Relaxed point defects in Zn2SiO4 (I-42d)

Each is one defect in a periodic cell, named by the atoms that it adds and removes. Nearby atoms may have rearranged, and its site needn't be the most stable one. Unless it was free, the lattice is the bulk crystal's, which may come from another functional.

One interstitial Cl atom (ClO32Si8Zn16, charge +3), relaxed in r2SCAN:
57
Lattice="0 7.0128 -6.4413 7.0128 0 -6.4413 -7.0128 0 -6.4413" pbc="T T T"
Si 0.01 6.94 -19.203
O 0.101 4.864 -16.737
O -2.171 6.809 -15.405
Zn -1.051 5.226 -15.227
Si -3.452 6.957 -14.407
O 0.181 5.626 -13.757
Zn 1.842 4.611 -13.715
O 3.505 5.694 -13.666
O -3.594 5.589 -13.532
O -0.082 1.521 -13.404
O -1.311 3.544 -12.428
O 1.495 3.268 -12.317
Si 0.004 2.698 -12.07
Zn -2.355 5.169 -12.05
Zn 4.636 5.194 -12.081
O -1.344 6.956 -12.056
O -5.59 6.999 -11.968
O 5.626 6.832 -11.947
O 3.367 4.842 -10.686
O -0.094 1.918 -10.649
O -3.378 2.122 -10.556
O 3.621 2.115 -10.543
O -3.533 4.844 -10.522
Zn 2.171 6.315 -10.518
Zn -1.81 0.988 -10.427
Zn -5.214 5.819 -10.445
O -0.817 5.649 -10.29
Cl 0.457 4.715 -10.219
Si 3.472 3.519 -9.741
Si -3.445 3.471 -9.638
O 2.091 0.095 -8.99
Zn 1.02 1.729 -9.033
O 2.051 3.443 -8.87
Zn -5.897 1.791 -8.77
O 4.797 3.656 -8.812
O -4.795 3.382 -8.718
O -2.076 3.574 -8.729
Zn -1.594 5.409 -8.426
Si 3.384 0.132 -8.024
O -0.064 1.34 -7.441
Zn 5.011 2.364 -7.431
O 0.051 5.736 -7.405
Zn 1.715 4.633 -7.256
Zn -1.675 2.412 -7.22
O -3.248 1.285 -7.066
O 3.367 1.458 -7.096
Si 0.065 0.017 -6.504
O 1.31 3.493 -5.726
O -1.36 3.557 -5.681
Zn -4.438 1.585 -5.596
Zn 2.342 1.902 -5.55
O 1.374 0.176 -5.541
Si -0.007 3.516 -4.758
Zn -1.696 1.107 -4.031
O -0.056 2.152 -3.838
O 2.171 0.164 -2.383
O -2.166 0.243 -2.328

One interstitial Cl atom (ClO32Si8Zn16, atomic moments summing to 0.9 μB), relaxed in r2SCAN:
57
Lattice="0 7.0128 -6.4413 7.0128 0 -6.4413 -7.0128 0 -6.4413" pbc="T T T"
O 0.081 4.818 -16.846
O -2.124 6.913 -15.457
Zn -1.06 5.248 -15.266
O 2.24 6.364 -15.18
Si 3.572 6.805 -14.394
O -0.138 1.34 -13.87
Zn 1.808 4.714 -13.746
O -3.521 5.646 -13.685
O 0.029 5.665 -13.702
O 3.563 5.615 -13.299
O -1.39 3.683 -12.444
O 1.316 3.371 -12.268
O -5.529 6.923 -12.311
Zn 2.39 1.721 -12.104
Zn -2.416 5.302 -12.145
O 5.74 6.95 -12.01
Zn 4.792 5.237 -11.905
O -1.424 6.956 -11.902
Si -0.078 3.647 -11.473
O -3.603 4.789 -10.706
O 3.561 2.145 -10.56
O 3.433 4.877 -10.561
O 0.063 5.022 -10.59
Zn -5.25 5.828 -10.588
Zn -1.752 1.079 -10.502
O -3.411 2.133 -10.544
Zn 1.8 5.906 -10.484
O -0.535 2.562 -10.353
Cl 0.862 0.949 -9.937
Si -3.531 3.521 -9.68
Si 3.509 3.522 -9.674
Zn -1.073 5.219 -9.021
O -2.12 6.905 -8.898
Zn -5.887 1.765 -8.849
O -4.892 3.427 -8.784
O 4.906 3.558 -8.827
O 2.178 3.558 -8.721
O -2.246 3.706 -8.704
Si -3.477 0.015 -8.103
Zn 1.481 1.938 -8.042
O 0.019 5.587 -7.462
O 3.395 1.32 -7.27
Zn 5.188 2.341 -7.336
Zn -1.788 2.457 -7.286
O -3.401 1.363 -7.181
O -0.136 1.395 -7.197
Zn 1.773 4.768 -7.193
Si 0.01 6.966 -6.585
Si -0.057 0.001 -6.348
O 1.363 3.38 -5.807
O -1.355 3.531 -5.721
O 1.356 0.093 -5.522
Zn 2.396 1.705 -5.494
Si 0.014 3.444 -4.852
Zn -1.778 1.139 -3.96
O -0.046 2.091 -3.945
O 2.161 0.103 -2.548

One interstitial Cl atom (ClO32Si8Zn16, charge +2, atomic moments summing to 0.9 μB), loosely relaxed in r2SCAN:
57
Lattice="0 7.0128 -6.4413 7.0128 0 -6.4413 -7.0128 0 -6.4413" pbc="T T T"
Si 0.014 6.942 -19.185
O 0.089 4.875 -16.76
O -2.177 6.821 -15.397
Zn -1.058 5.233 -15.235
Si -3.47 6.968 -14.414
O 0.173 5.638 -13.77
Zn 1.836 4.624 -13.7
O 3.494 5.694 -13.652
O -3.591 5.605 -13.525
O -0.078 1.515 -13.398
O -1.308 3.546 -12.425
O 1.496 3.264 -12.324
Si 0.01 2.707 -12.063
Zn 4.64 5.19 -12.084
Zn -2.32 5.199 -12.04
O -5.585 7.006 -11.953
O 5.624 6.838 -11.938
O -0.093 1.911 -10.652
O 3.387 4.844 -10.673
O -3.388 2.129 -10.55
O 3.644 2.114 -10.556
O -3.533 4.846 -10.534
Zn 2.119 6.259 -10.521
Zn -1.819 0.998 -10.42
Zn -5.216 5.812 -10.437
O -0.855 5.635 -10.325
Cl 0.426 4.683 -10.114
Si 3.492 3.511 -9.74
Si -3.457 3.481 -9.637
O 2.117 0.095 -8.995
Zn 1.05 1.738 -9.042
O 2.093 3.423 -8.858
Zn -5.881 1.796 -8.77
O 4.823 3.644 -8.817
O -4.823 3.414 -8.741
O -2.104 3.575 -8.713
Zn -1.565 5.399 -8.413
Si 3.401 0.125 -8.015
O -0.042 1.355 -7.466
Zn 5.014 2.36 -7.428
O 0.062 5.729 -7.373
Zn 1.736 4.617 -7.262
Zn -1.682 2.377 -7.223
O -3.31 1.326 -7.119
O 3.386 1.439 -7.07
Si 0.052 0.031 -6.52
O -1.374 0 -5.674
O -1.355 3.549 -5.696
O 1.319 3.491 -5.725
Zn -4.431 1.593 -5.6
O 1.35 0.166 -5.536
Zn 2.328 1.882 -5.544
Si -0.007 3.517 -4.769
Zn -1.679 1.078 -4.037
O -0.05 2.157 -3.839
O 2.152 0.146 -2.398
O -2.151 0.243 -2.319

One interstitial Cl atom (ClO64Si16Zn32, charge -1), relaxed in r2SCAN:
113
Lattice="7.0128 -7.0128 6.4413 7.0128 7.0128 6.4413 -7.0128 -7.0128 6.4413" pbc="T T T"
Zn 1.786 -1.108 2.379
O 0.24 -2.457 2.628
Si 3.523 -3.513 3.235
O 2.468 0.245 3.798
O -2.169 -3.418 4.131
Zn -1.107 -1.785 4.055
O 2.209 -3.644 4.197
Si 3.651 0.036 4.844
O -0.115 -5.658 5.527
Zn -1.777 -4.612 5.642
Zn 5.273 -4.591 5.637
Zn 1.758 -2.366 5.616
Zn 5.286 2.445 5.636
O 0.067 -1.394 5.68
O 3.423 -1.334 5.716
O -3.414 -5.662 5.761
O 3.62 -5.639 5.764
O 3.693 1.355 5.816
Si 0.002 -7.013 6.441
Si 0.001 0 6.534
O 1.352 -3.597 7.118
O -1.371 -3.393 7.114
O 5.658 -3.318 7.061
O 5.62 -7.079 7.2
O -5.617 -6.945 7.199
Zn 2.402 -5.234 7.238
Zn 4.567 -1.725 7.241
Zn 2.423 1.74 7.244
O 5.677 3.586 7.162
Zn -4.644 -5.256 7.264
O 5.641 -0.099 7.325
O -1.354 -7.13 7.353
O 1.357 -6.896 7.354
O 1.376 0.094 7.42
Si -0.011 -3.498 8.016
Si 6.976 -3.363 8.036
Si 7.049 3.363 8.033
O -3.595 -9.183 8.747
O 3.367 -9.227 8.678
O -3.364 -4.801 8.68
Zn 5.228 -5.904 8.822
O 3.596 -4.842 8.751
O 3.403 -2.148 8.756
O 3.602 2.111 8.772
O 0.125 -9.175 8.929
Zn 1.772 -8.098 8.856
Zn -1.768 -5.929 8.856
O -0.122 -4.85 8.93
O 0.089 -2.153 8.941
O 7.087 -1.965 8.891
Zn 1.747 -1.12 8.898
Zn 8.796 -1.031 8.862
Zn 5.233 1.031 8.862
O 6.94 1.97 8.895
O 6.762 -4.543 9.083
Si 3.501 3.49 9.645
Cl 7.014 -7.009 9.663
Si 3.491 -3.498 9.678
O 4.55 -7.262 10.239
O -1.964 -7.086 10.43
O 1.97 -6.939 10.428
Zn -1.116 -1.746 10.425
O 4.852 -0.125 10.392
O 2.154 0.087 10.381
O 9.177 0.123 10.392
Zn -1.029 -8.795 10.459
Zn 1.033 -5.23 10.46
Zn 8.124 -5.225 10.502
Zn 5.931 -1.77 10.466
Zn 8.099 1.769 10.467
O 2.15 -10.624 10.566
O -2.113 -10.423 10.552
O 2.113 -3.6 10.552
O 9.185 -3.593 10.571
O -2.147 -3.401 10.564
O 4.8 -3.363 10.645
Si 3.367 -7.05 11.284
Si 3.499 -0.013 11.306
Si 10.53 0.013 11.305
O -0.094 -12.652 11.901
O 0.095 -1.375 11.904
O 0.103 -8.385 11.996
O -0.1 -5.641 11.994
O 7.131 -1.356 11.969
Zn 1.727 -9.461 12.082
O 6.949 -5.617 12.124
Zn 5.258 -4.646 12.057
Zn 1.742 -2.421 12.081
Zn 8.795 -2.4 12.086
O 3.593 -5.68 12.156
O 3.394 -1.372 12.208
O 10.431 -1.35 12.205
O 3.319 -8.369 12.258
Si 0.001 0 12.788
Si 0.001 -7.012 12.881
O 1.356 -3.697 13.503
O 1.334 -10.605 13.606
O 8.387 -3.62 13.556
O 5.663 -3.417 13.561
Zn 4.593 -8.753 13.682
Zn 2.451 -5.288 13.681
Zn 4.614 -1.78 13.679
Zn 11.662 -1.758 13.707
O 1.373 -6.91 13.767
O 5.64 -7.108 13.861
Si 7.027 -3.516 14.458
O 3.412 -9.126 15.208
O 3.612 -4.866 15.199
Zn 5.269 -5.894 15.339
O 6.926 -4.86 15.384
Si 3.515 -10.502 16.084
O 4.862 -7.101 16.822
Zn 8.134 -5.267 16.866

One interstitial Cl atom (ClO64Si16Zn32, charge +1), loosely relaxed in r2SCAN:
113
Lattice="7.0128 -7.0128 6.4413 7.0128 7.0128 6.4413 -7.0128 -7.0128 6.4413" pbc="T T T"
Zn 1.774 -1.268 2.175
O 0.063 -2.165 2.467
O 2.153 -0.226 3.847
Zn -1.047 -1.702 4.013
O 2.169 -3.585 4.093
O -2.126 -3.347 4.146
Si 3.473 -0.076 4.801
O -0.108 -5.634 5.517
Zn -1.756 -4.583 5.615
Zn 5.268 -4.575 5.598
Zn 1.741 -2.408 5.603
O 0.08 -1.353 5.571
O 3.346 1.367 5.638
Zn 5.175 2.372 5.609
O -3.39 -5.658 5.732
O 3.61 -5.598 5.729
O 3.401 -1.371 5.775
Si -0.04 -6.977 6.444
Si 6.979 0.016 6.421
Si -0.029 -0.06 6.559
O -5.582 -7.004 7.144
O 1.323 -3.598 7.108
O -1.394 -3.433 7.148
O 5.632 -3.329 7.059
O 5.624 3.535 7.122
Zn -4.58 -5.288 7.245
Zn 2.364 -5.235 7.198
O 5.701 -7.134 7.319
O 1.35 -6.915 7.314
Zn 4.564 -1.717 7.282
O 5.598 -0.052 7.308
O -1.377 -7.079 7.375
O 1.36 0.02 7.43
Zn 2.4 1.628 7.521
Si -0.024 -3.529 8.035
Si 6.974 -3.419 7.964
Si 6.988 3.471 8.026
O -3.55 -9.209 8.67
O 3.409 -9.155 8.729
O 3.544 -4.858 8.718
Zn 1.767 -8.079 8.844
Zn 5.073 -6.016 8.763
O -3.457 -4.846 8.8
O 3.402 -2.16 8.777
O 3.666 2.17 8.805
O 0.15 -9.179 8.913
Zn -1.791 -5.882 8.876
O -0.107 -4.884 8.948
O 6.64 -4.782 8.867
O 7.083 -2.11 8.921
Zn 1.726 -1.178 8.945
Zn 8.757 -1.058 8.858
Zn 5.306 1.077 8.889
O 0.073 -2.188 8.961
O 6.928 2.138 8.968
Cl 7.879 -5.887 9.562
Si 3.533 -10.476 9.688
Si 3.491 -3.527 9.667
Si 10.483 -3.454 9.658
O 2.16 0.115 10.349
Zn -1.068 -8.756 10.418
O -2.147 -7.091 10.399
O 4.844 -7.103 10.361
O 2.135 -6.902 10.354
Zn -1.149 -1.762 10.421
O 4.867 -0.118 10.352
O 9.162 0.1 10.394
O -2.116 -10.406 10.524
Zn 1.068 -5.256 10.47
Zn 5.895 -1.785 10.462
Zn 8.129 1.774 10.475
O 2.165 -10.603 10.576
O 2.137 -3.622 10.577
O -2.187 -3.413 10.574
O 4.851 -3.439 10.572
O 9.151 -3.353 10.609
Si 3.484 -7.018 11.273
Si 3.513 -0.004 11.266
Si 10.547 0.05 11.274
Zn 8.466 -4.833 11.57
O -0.117 -12.67 11.923
O -0.157 -5.647 11.946
O 0.069 -1.396 11.896
O 0.088 -8.358 11.957
O 7.052 -1.334 11.986
Zn 1.733 -9.418 12.077
Zn 5.211 -4.623 12.083
Zn 1.745 -2.413 12.057
O 3.422 -1.381 12.146
O 3.376 -8.373 12.176
O 3.586 -5.676 12.201
O 6.871 -5.647 12.221
Zn 8.795 -2.142 12.157
O 10.491 -1.275 12.23
Si 0.005 -0.028 12.787
O 8.401 -3.653 13.483
O 5.681 -3.406 13.548
O 1.334 -10.657 13.571
O 1.343 -3.61 13.568
Zn 4.651 -1.751 13.628
Zn 4.569 -8.803 13.66
Zn 2.4 -5.263 13.697
Zn 11.673 -1.784 13.692
O 1.312 -6.892 13.789
O 5.63 -7.192 13.889
Si 7.039 -3.519 14.44
O 3.379 -9.139 15.158
O 3.616 -4.889 15.186
Zn 5.286 -5.899 15.304
O 6.974 -4.873 15.357
Si 3.533 -3.516 16.071
O 4.875 -7.085 16.801
Zn 8.128 -5.239 16.914
